Relaxed structures from a DFT study of interstitial Cu at the 30° Shockley partial in Si (Fd-3m)

They can include metastable forms and reference structures, such as a clean host or a free molecule. Learned potentials proposed many of the starting structures, and made any amorphous part.

The defect in the dipole's cell (CuSi576, charge -1), relaxed in r2SCAN:
577
Lattice="20.5541 -18.8822 0.9265 19.5229 18.8822 -0.7957 0 0 15.3992" pbc="T T T"
Si 11.992 9.031 -0.316
Si 27.567 9.824 -0.266
Si 16.499 5.89 -0.151
Si 25.382 6.671 -0.178
Si 25.362 9.02 -0.186
Si 14.232 9.812 -0.2
Si 14.259 12.178 -0.177
Si 16.551 3.533 -0.085
Si 23.227 3.53 -0.075
Si 23.172 5.883 -0.127
Si 18.725 6.669 -0.124
Si 18.705 9.026 -0.138
Si 20.929 9.808 -0.135
Si 20.938 12.165 -0.105
Si 16.5 12.956 -0.113
Si 23.158 12.95 -0.132
Si 23.193 15.307 -0.065
Si 21.019 2.741 -0.048
Si 16.56 15.317 -0.038
Si 18.802 16.107 -0.014
Si 12.38 -0.411 0.141
Si 18.916 -0.397 0.081
Si 14.553 0.389 0.068
Si 21.121 0.387 0.059
Si 25.759 -2.746 0.244
Si 12.423 -2.778 0.266
Si 28.085 -6.668 0.401
Si 10.288 -6.035 0.435
Si 10.285 -3.726 0.436
Si 30.325 -3.451 0.436
Si 30.319 -5.851 0.524
Si 8.048 -6.726 0.555
Si 5.877 -2.772 0.671
Si 32.567 -2.706 0.794
Si 5.952 -0.391 0.849
Si 3.787 0.41 0.941
Si 39.554 -0.408 1.071
Si 37.364 0.396 1.124
Si 32.767 -0.375 1.231
Si 4.064 2.765 1.163
Si 6.333 3.532 1.244
Si 6.378 5.896 1.319
Si 33.115 3.606 1.438
Si 33.132 5.945 1.479
Si 8.627 6.65 1.52
Si 28.701 6.715 1.606
Si 28.688 9.053 1.629
Si 10.881 9.837 1.586
Si 9.186 -0.623 1.717
Si 10.951 2.695 1.681
Si 30.906 2.866 1.652
Si 13.136 5.88 1.682
Si 26.504 5.894 1.734
Si 15.356 9.031 1.738
Si 24.253 9.801 1.749
Si 24.35 2.744 1.849
Si 13.175 3.517 1.763
Si 26.55 3.54 1.784
Si 19.842 5.882 1.81
Si 15.367 6.669 1.76
Si 22.059 6.665 1.799
Si 22.037 9.018 1.786
Si 17.588 9.812 1.784
Si 24.253 12.15 1.775
Si 17.606 12.171 1.814
Si 19.836 12.955 1.83
Si 28.829 -0.387 1.932
Si 24.475 0.39 1.939
Si 17.68 2.744 1.862
Si 19.898 3.527 1.867
Si 19.889 15.312 1.903
Si 22.113 16.108 1.885
Si 15.598 -0.4 2.042
Si 22.271 -0.4 1.978
Si 11.246 0.369 2.038
Si 17.803 0.391 2.003
Si 17.963 -16.116 2.096
Si 20.188 -15.319 2.079
Si 20.18 -3.535 2.112
Si 15.726 -2.754 2.128
Si 22.397 -2.753 2.116
Si 20.24 -12.961 2.15
Si 15.821 -12.158 2.203
Si 22.47 -12.177 2.167
Si 15.822 -9.809 2.229
Si 22.488 -9.817 2.197
Si 18.038 -9.026 2.192
Si 24.72 -9.038 2.244
Si 18.017 -6.673 2.179
Si 24.712 -6.676 2.222
Si 13.571 -5.906 2.242
Si 20.234 -5.89 2.169
Si 13.528 -3.553 2.192
Si 26.907 -3.526 2.211
Si 11.387 -9.066 2.347
Si 26.944 -5.888 2.299
Si 9.17 -2.883 2.328
Si 29.132 -2.71 2.296
Si 30.88 0.608 2.273
Si 29.203 -9.85 2.402
Si 11.375 -6.727 2.37
Si 31.458 -6.669 2.469
Si 6.942 -5.955 2.499
Si 6.961 -3.616 2.546
Si 33.7 -5.902 2.664
Si 33.749 -3.534 2.719
Si 7.256 0.367 2.697
Si 36.013 -2.77 2.82
Si 2.718 -0.405 2.861
Si 0.529 0.399 2.913
Si 36.271 -0.414 3.032
Si 34.106 0.399 3.111
Si 7.478 2.707 3.151
Si 34.203 2.77 3.315
Si 32.027 6.717 3.423
Si 9.749 3.435 3.538
Si 29.793 3.714 3.542
Si 9.754 5.826 3.479
Si 29.787 6.024 3.542
Si 11.994 9.026 3.537
Si 11.991 6.647 3.583
Si 27.581 9.812 3.581
Si 14.318 2.736 3.729
Si 27.654 2.765 3.711
Si 16.494 5.884 3.7
Si 23.182 5.883 3.72
Si 18.72 6.667 3.727
Si 25.393 6.674 3.668
Si 18.705 9.025 3.71
Si 25.368 9.024 3.662
Si 14.231 9.816 3.652
Si 20.93 9.809 3.715
Si 14.25 12.186 3.674
Si 20.944 12.167 3.743
Si 16.493 12.959 3.741
Si 23.167 12.953 3.716
Si 27.701 0.396 3.835
Si 21.027 2.743 3.8
Si 16.544 3.526 3.767
Si 23.235 3.529 3.773
Si 16.55 15.319 3.816
Si 23.216 15.311 3.78
Si 18.79 16.107 3.842
Si 18.956 -0.396 3.92
Si 25.527 -0.398 3.911
Si 14.44 0.387 3.95
Si 21.16 0.389 3.9
Si 21.275 -16.114 3.996
Si 16.884 -15.308 4.045
Si 23.518 -15.32 4.021
Si 19.057 -2.75 4.026
Si 12.227 -0.428 4.047
Si 16.92 -12.954 4.11
Si 23.577 -12.96 4.095
Si 19.138 -12.169 4.084
Si 19.147 -9.813 4.114
Si 21.371 -9.031 4.118
Si 21.353 -6.674 4.103
Si 16.903 -5.892 4.105
Si 23.578 -5.896 4.13
Si 16.85 -3.539 4.052
Si 23.528 -3.539 4.064
Si 12.416 -2.774 4.123
Si 25.75 -2.746 4.101
Si 25.819 -12.185 4.161
Si 12.508 -9.834 4.244
Si 25.846 -9.817 4.183
Si 14.713 -9.029 4.164
Si 14.693 -6.68 4.155
Si 28.087 -9.036 4.299
Si 28.096 -6.655 4.25
Si 10.245 -5.915 4.292
Si 30.336 -5.838 4.349
Si 10.225 -3.554 4.3
Si 30.349 -3.449 4.28
Si 8.045 -6.724 4.405
Si 5.919 -2.791 4.514
Si 32.636 -2.73 4.644
Si 6.133 -0.429 4.637
Si 3.925 0.392 4.746
Si 30.934 0.617 4.727
Si 32.988 -0.399 5.015
Si 39.489 -0.406 4.955
Si 37.293 0.396 5.014
Si 4.084 2.757 5.002
Si 6.347 3.522 5.077
Si 6.387 5.89 5.161
Si 33.132 3.618 5.255
Si 33.139 5.954 5.326
Si 30.932 2.869 5.376
Si 8.632 6.649 5.364
Si 10.877 9.845 5.432
Si 10.923 2.681 5.546
Si 13.128 5.867 5.537
Si 28.694 6.726 5.503
Si 28.686 9.062 5.502
Si 13.16 3.5 5.619
Si 26.543 3.545 5.636
Si 26.499 5.899 5.591
Si 15.362 6.66 5.61
Si 22.061 6.665 5.644
Si 15.355 9.023 5.585
Si 22.037 9.017 5.634
Si 17.588 9.808 5.632
Si 24.252 9.8 5.597
Si 24.249 12.148 5.628
Si 28.986 -0.357 5.696
Si 17.685 2.745 5.709
Si 24.345 2.746 5.707
Si 19.901 3.529 5.714
Si 19.844 5.883 5.657
Si 17.608 12.168 5.659
Si 19.839 12.954 5.676
Si 19.896 15.312 5.746
Si 22.124 16.109 5.726
Si 15.632 -0.401 5.847
Si 17.828 0.392 5.825
Si 24.447 0.393 5.832
Si 20.181 -15.318 5.935
Si 22.25 -0.4 5.856
Si 17.953 -16.117 5.954
Si 20.236 -12.96 6.003
Si 15.826 -12.153 6.049
Si 22.466 -12.172 6.02
Si 22.489 -9.812 6.047
Si 18.039 -9.024 6.044
Si 18.015 -6.672 6.033
Si 20.232 -5.89 6.022
Si 13.534 -3.556 6.041
Si 20.177 -3.535 5.964
Si 15.731 -2.754 5.969
Si 22.393 -2.753 5.969
Si 11.091 0.349 5.988
Si 15.824 -9.805 6.08
Si 24.723 -9.031 6.095
Si 24.718 -6.667 6.071
Si 13.576 -5.908 6.085
Si 26.953 -5.876 6.146
Si 26.921 -3.508 6.062
Si 29.159 -2.689 6.131
Si 11.387 -9.067 6.173
Si 11.379 -6.731 6.171
Si 29.203 -9.85 6.251
Si 31.446 -6.654 6.319
Si 9.144 -2.873 6.306
Si 6.936 -5.959 6.354
Si 6.944 -3.622 6.425
Si 33.691 -5.894 6.519
Si 33.728 -3.525 6.594
Si 35.993 -2.764 6.675
Si 2.776 -0.404 6.657
Si 0.581 0.399 6.721
Si 7.093 0.395 6.651
Si 36.154 -0.4 6.929
Si 9.143 -0.621 6.962
Si 33.946 0.418 7.033
Si 7.449 2.726 7.021
Si 34.157 2.78 7.164
Si 9.746 5.832 7.332
Si 32.029 6.719 7.272
Si 9.734 3.444 7.393
Si 29.846 3.558 7.374
Si 29.827 5.915 7.383
Si 11.985 6.651 7.43
Si 11.992 9.031 7.383
Si 27.567 9.826 7.434
Si 16.5 5.887 7.549
Si 25.381 6.676 7.518
Si 25.361 9.024 7.511
Si 14.233 9.812 7.497
Si 14.255 12.18 7.519
Si 27.853 0.419 7.641
Si 14.332 2.735 7.575
Si 27.66 2.767 7.555
Si 16.552 3.531 7.615
Si 23.228 3.531 7.626
Si 23.172 5.884 7.572
Si 18.725 6.669 7.576
Si 18.706 9.026 7.561
Si 20.93 9.808 7.564
Si 20.938 12.165 7.594
Si 16.498 12.956 7.585
Si 23.158 12.95 7.568
Si 23.195 15.307 7.635
Si 25.639 -0.392 7.732
Si 21.02 2.742 7.652
Si 16.555 15.316 7.66
Si 18.799 16.107 7.684
Si 21.289 -16.115 7.839
Si 12.381 -0.411 7.841
Si 18.916 -0.397 7.78
Si 14.553 0.389 7.769
Si 21.121 0.388 7.761
Si 16.86 -15.319 7.898
Si 23.529 -15.323 7.862
Si 23.582 -12.963 7.939
Si 19.131 -12.173 7.936
Si 16.841 -3.537 7.903
Si 23.534 -3.532 7.911
Si 19.048 -2.75 7.877
Si 25.759 -2.742 7.95
Si 16.908 -12.961 7.962
Si 25.824 -12.191 8.006
Si 19.147 -9.816 7.964
Si 25.847 -9.821 8.031
Si 14.707 -9.032 8.015
Si 21.371 -9.03 7.969
Si 14.683 -6.682 8.008
Si 21.357 -6.673 7.952
Si 16.894 -5.89 7.957
Si 23.583 -5.89 7.98
Si 12.423 -2.779 7.966
Si 12.493 -9.818 8.095
Si 28.085 -9.037 8.149
Si 28.089 -6.655 8.104
Si 10.289 -6.035 8.135
Si 10.285 -3.726 8.136
Si 30.326 -3.439 8.146
Si 30.324 -5.832 8.207
Si 8.048 -6.725 8.255
Si 5.879 -2.773 8.371
Si 32.598 -2.716 8.524
Si 5.953 -0.391 8.548
Si 3.789 0.41 8.639
Si 39.547 -0.407 8.767
Si 37.353 0.396 8.822
Si 4.065 2.765 8.862
Si 6.333 3.532 8.943
Si 32.824 -0.375 8.973
Si 6.378 5.897 9.019
Si 33.114 3.606 9.131
Si 33.133 5.945 9.177
Si 8.627 6.651 9.219
Si 30.901 2.88 9.34
Si 28.699 6.72 9.307
Si 28.687 9.057 9.33
Si 10.876 9.844 9.281
Si 9.187 -0.624 9.417
Si 10.951 2.695 9.38
Si 13.136 5.88 9.381
Si 26.501 5.903 9.43
Si 15.356 9.031 9.435
Si 24.253 9.801 9.448
Si 24.352 2.746 9.549
Si 13.175 3.517 9.462
Si 26.547 3.553 9.481
Si 19.842 5.883 9.509
Si 15.368 6.669 9.458
Si 22.06 6.665 9.498
Si 22.037 9.018 9.486
Si 17.589 9.811 9.483
Si 24.253 12.149 9.474
Si 17.605 12.171 9.513
Si 19.835 12.954 9.529
Si 24.486 0.391 9.641
Si 17.681 2.743 9.562
Si 19.898 3.528 9.566
Si 19.886 15.312 9.601
Si 22.112 16.107 9.583
Si 15.598 -0.4 9.742
Si 22.278 -0.398 9.676
Si 28.833 -0.369 9.652
Si 11.247 0.368 9.737
Si 17.803 0.391 9.703
Si 17.962 -16.117 9.795
Si 20.188 -15.32 9.778
Si 20.239 -12.962 9.85
Si 20.178 -3.533 9.81
Si 15.726 -2.754 9.828
Si 22.395 -2.752 9.815
Si 15.821 -12.157 9.903
Si 22.469 -12.177 9.867
Si 15.822 -9.808 9.928
Si 22.488 -9.817 9.896
Si 18.038 -9.025 9.892
Si 24.72 -9.037 9.944
Si 18.017 -6.672 9.879
Si 24.711 -6.674 9.922
Si 13.571 -5.905 9.943
Si 20.234 -5.888 9.869
Si 13.528 -3.552 9.892
Si 26.901 -3.52 9.92
Si 30.899 0.625 9.938
Si 11.387 -9.064 10.048
Si 26.943 -5.884 10.003
Si 9.171 -2.884 10.028
Si 29.124 -2.7 10.005
Si 29.201 -9.849 10.103
Si 11.376 -6.726 10.071
Si 31.447 -6.656 10.168
Si 6.942 -5.956 10.199
Si 6.962 -3.617 10.246
Si 33.697 -5.903 10.362
Si 33.734 -3.537 10.44
Si 7.257 0.366 10.397
Si 36.005 -2.773 10.518
Si 2.718 -0.406 10.557
Si 0.528 0.399 10.609
Si 36.276 -0.417 10.74
Si 34.108 0.379 10.837
Si 7.478 2.707 10.851
Si 34.196 2.759 11.007
Si 32.028 6.715 11.122
Si 9.748 3.434 11.236
Si 29.793 3.713 11.238
Si 9.753 5.826 11.178
Si 29.788 6.022 11.241
Si 11.991 9.032 11.234
Si 11.989 6.651 11.279
Si 14.23 9.815 11.349
Si 27.581 9.81 11.284
Si 14.319 2.736 11.428
Si 27.648 2.78 11.404
Si 16.494 5.885 11.399
Si 23.182 5.883 11.42
Si 18.721 6.667 11.426
Si 25.392 6.676 11.368
Si 18.705 9.025 11.41
Si 25.367 9.025 11.362
Si 20.929 9.809 11.414
Si 14.25 12.183 11.375
Si 20.944 12.166 11.442
Si 16.492 12.956 11.441
Si 23.167 12.952 11.415
Si 27.703 0.424 11.547
Si 21.028 2.743 11.499
Si 16.545 3.527 11.466
Si 23.236 3.53 11.472
Si 16.543 15.316 11.518
Si 23.215 15.31 11.479
Si 18.785 16.107 11.54
Si 18.957 -0.395 11.618
Si 25.533 -0.393 11.613
Si 14.441 0.386 11.649
Si 21.16 0.39 11.596
Si 21.275 -16.115 11.695
Si 16.879 -15.315 11.742
Si 23.517 -15.321 11.721
Si 19.057 -2.749 11.726
Si 12.227 -0.428 11.747
Si 16.917 -12.959 11.81
Si 23.576 -12.961 11.795
Si 19.136 -12.172 11.784
Si 19.146 -9.815 11.813
Si 21.37 -9.031 11.818
Si 21.353 -6.674 11.803
Si 16.904 -5.892 11.805
Si 23.578 -5.893 11.832
Si 16.85 -3.539 11.752
Si 23.524 -3.536 11.759
Si 12.416 -2.774 11.823
Si 25.739 -2.738 11.804
Si 25.818 -12.185 11.861
Si 12.509 -9.835 11.943
Si 25.845 -9.818 11.883
Si 14.713 -9.029 11.863
Si 14.694 -6.68 11.855
Si 28.084 -9.036 12
Si 28.092 -6.655 11.955
Si 10.245 -5.915 11.992
Si 10.226 -3.553 12
Si 30.333 -3.453 11.985
Si 8.046 -6.725 12.107
Si 30.329 -5.838 12.057
Si 5.918 -2.791 12.213
Si 6.132 -0.429 12.336
Si 32.613 -2.735 12.373
Si 3.924 0.392 12.444
Si 30.938 0.611 12.398
Si 39.495 -0.407 12.653
Si 37.303 0.395 12.716
Si 4.083 2.757 12.702
Si 32.968 -0.42 12.76
Si 6.346 3.521 12.777
Si 6.386 5.889 12.86
Si 33.134 3.609 12.953
Si 33.139 5.947 13.023
Si 30.933 2.858 13.07
Si 8.632 6.649 13.064
Si 10.875 9.846 13.132
Si 10.923 2.681 13.245
Si 13.127 5.87 13.235
Si 28.697 6.718 13.204
Si 28.688 9.056 13.204
Si 13.16 3.502 13.316
Si 26.542 3.548 13.335
Si 26.498 5.9 13.291
Si 15.361 6.662 13.309
Si 22.062 6.664 13.344
Si 15.354 9.026 13.285
Si 22.036 9.017 13.334
Si 17.588 9.807 13.332
Si 24.252 9.798 13.298
Si 24.249 12.146 13.329
Si 29.009 -0.359 13.425
Si 17.685 2.746 13.408
Si 24.345 2.746 13.407
Si 19.901 3.528 13.413
Si 19.845 5.883 13.356
Si 17.608 12.167 13.36
Si 19.839 12.953 13.375
Si 19.893 15.311 13.444
Si 22.122 16.109 13.423
Si 15.633 -0.4 13.547
Si 17.829 0.393 13.524
Si 24.442 0.392 13.529
Si 20.18 -15.319 13.634
Si 22.248 -0.402 13.552
Si 17.952 -16.117 13.652
Si 20.235 -12.961 13.702
Si 15.825 -12.156 13.749
Si 22.465 -12.173 13.72
Si 22.488 -9.814 13.747
Si 18.039 -9.025 13.743
Si 18.015 -6.673 13.733
Si 20.232 -5.89 13.721
Si 13.535 -3.556 13.741
Si 20.177 -3.536 13.664
Si 15.732 -2.754 13.669
Si 22.393 -2.754 13.669
Si 11.091 0.349 13.688
Si 15.823 -9.807 13.779
Si 24.721 -9.032 13.795
Si 24.718 -6.669 13.772
Si 13.576 -5.909 13.785
Si 26.916 -3.51 13.753
Si 29.167 -2.697 13.846
Si 11.388 -9.069 13.872
Si 11.379 -6.732 13.871
Si 26.95 -5.88 13.852
Si 29.203 -9.851 13.951
Si 31.443 -6.655 14.029
Si 9.144 -2.873 14.006
Si 6.936 -5.958 14.054
Si 6.943 -3.621 14.125
Si 33.694 -5.903 14.225
Si 33.731 -3.538 14.3
Si 35.992 -2.767 14.381
Si 2.777 -0.404 14.356
Si 0.583 0.398 14.421
Si 7.092 0.395 14.351
Cu 31.1 -1.126 14.639
Si 36.169 -0.403 14.633
Si 9.142 -0.62 14.661
Si 33.965 0.422 14.745
Si 7.449 2.726 14.721
Si 34.159 2.785 14.868
Si 9.746 5.832 15.032
Si 32.028 6.713 14.971
Si 9.733 3.444 15.093
Si 29.851 3.534 15.077
Si 29.83 5.897 15.084
Si 11.985 6.652 15.13
Si 27.831 0.412 15.335
Si 14.332 2.737 15.275
Si 27.658 2.759 15.251
Si 25.621 -0.396 15.427
Si 21.288 -16.116 15.538
Si 16.862 -15.317 15.598
Si 23.528 -15.324 15.561
Si 23.581 -12.965 15.638
Si 19.132 -12.173 15.636
Si 16.842 -3.537 15.604
Si 23.534 -3.535 15.61
Si 19.05 -2.751 15.578
Si 16.909 -12.96 15.662
Si 25.822 -12.194 15.705
Si 19.147 -9.816 15.664
Si 25.845 -9.826 15.73
Si 14.707 -9.034 15.714
Si 21.371 -9.031 15.668
Si 14.683 -6.684 15.708
Si 21.357 -6.674 15.652
Si 16.894 -5.892 15.656
Si 23.583 -5.892 15.68
Si 12.493 -9.822 15.793
Si 28.081 -9.042 15.847
